Relaxed point defects in Pa2FN3 (P42/mcm)

Each is one defect in a periodic cell, named by the atoms that it adds and removes. Nearby atoms may have rearranged, and its site needn't be the most stable one. Unless it was free, the lattice is the bulk crystal's, which may come from another functional.

One N vacancy (F16N47Pa32), relaxed in r2SCAN:
95
Lattice="0 0 -10.943 -10.9228 0 -5.4715 10.9228 10.9228 10.943" pbc="T T T"
Pa -6.949 1.474 -13.68
N -8.204 0.022 -12.332
F -5.461 0.01 -12.311
N -2.718 0.022 -12.29
Pa -9.444 1.466 -10.949
Pa -3.973 1.474 -10.942
Pa -6.903 3.995 -10.927
N -8.191 0.002 -9.597
F -5.462 0 -9.591
F 0 0.116 -9.575
N -8.172 2.731 -9.575
N -5.403 2.731 -9.575
N -2.616 2.731 -9.575
Pa -6.903 1.466 -8.224
Pa -3.973 3.987 -8.208
Pa -1.538 1.38 -8.138
N 0 2.731 -6.972
N -8.174 2.708 -6.864
N -2.718 5.439 -6.86
N -5.461 2.724 -6.839
N -2.749 2.708 -6.815
N 2.749 2.753 -6.815
F -5.461 5.452 -6.839
F 0.004 5.478 -6.804
N 2.743 5.474 -6.819
N -2.726 8.192 -6.839
Pa -9.384 1.38 -5.541
Pa -4.02 1.466 -5.455
Pa -1.479 3.995 -5.478
Pa -3.995 6.926 -5.476
Pa 1.469 6.943 -5.462
F -5.461 0 -4.088
N -2.732 0.002 -4.082
N -5.52 2.731 -4.104
N -2.751 2.731 -4.104
N 0 2.731 -4.104
N -2.732 5.459 -4.125
F 0 5.475 -4.104
N 2.732 5.459 -4.082
F 5.461 5.461 -4.088
N -2.731 8.187 -4.112
N 0 8.244 -4.104
N 2.731 8.187 -4.096
Pa -4.02 3.995 -2.752
Pa -1.479 1.466 -2.729
Pa 1.479 3.995 -2.729
Pa -1.469 6.943 -2.746
Pa 3.995 6.926 -2.731
Pa 1.464 9.459 -2.735
Pa 6.928 9.458 -2.731
N -5.461 2.738 -1.368
N -2.749 2.753 -1.392
N -2.743 5.474 -1.388
F -0.004 5.478 -1.403
N -0.002 8.192 -1.368
N 2.726 8.192 -1.368
N 5.461 8.192 -1.368
N 2.718 5.439 -1.347
F -0.004 10.906 -1.333
N 0 2.731 -1.235
Pa -1.538 4.082 -0.069
Pa 3.973 3.987 0.001
Pa 1.464 6.925 0
Pa -1.469 9.441 0.01
Pa 3.995 9.458 -0.005
Pa 9.459 9.459 0
N -2.756 5.481 1.341
N 2.616 2.731 1.368
F 0 5.346 1.368
N 2.756 5.481 1.394
F 5.462 5.461 1.352
N 0 8.14 1.368
N 2.731 8.197 1.36
N 5.461 8.192 1.367
F 0 10.909 1.368
N 8.167 10.903 1.394
Pa -1.464 6.925 2.736
Pa 4.009 6.943 2.731
Pa 1.469 9.441 2.726
Pa 6.914 9.442 2.731
Pa 1.538 4.082 2.805
F 5.461 5.467 4.104
N 0.002 8.192 4.104
N 2.731 8.192 4.104
N 5.461 8.192 4.104
N 8.191 8.192 4.104
F 0.004 10.906 4.068
N 2.743 10.911 4.083
F 5.461 10.918 4.104
N 8.18 10.911 4.124
Pa 6.914 6.943 5.477
Pa 4.009 9.442 5.477
N 5.461 8.192 6.84
N 8.192 8.197 6.847
N 2.756 10.903 6.813
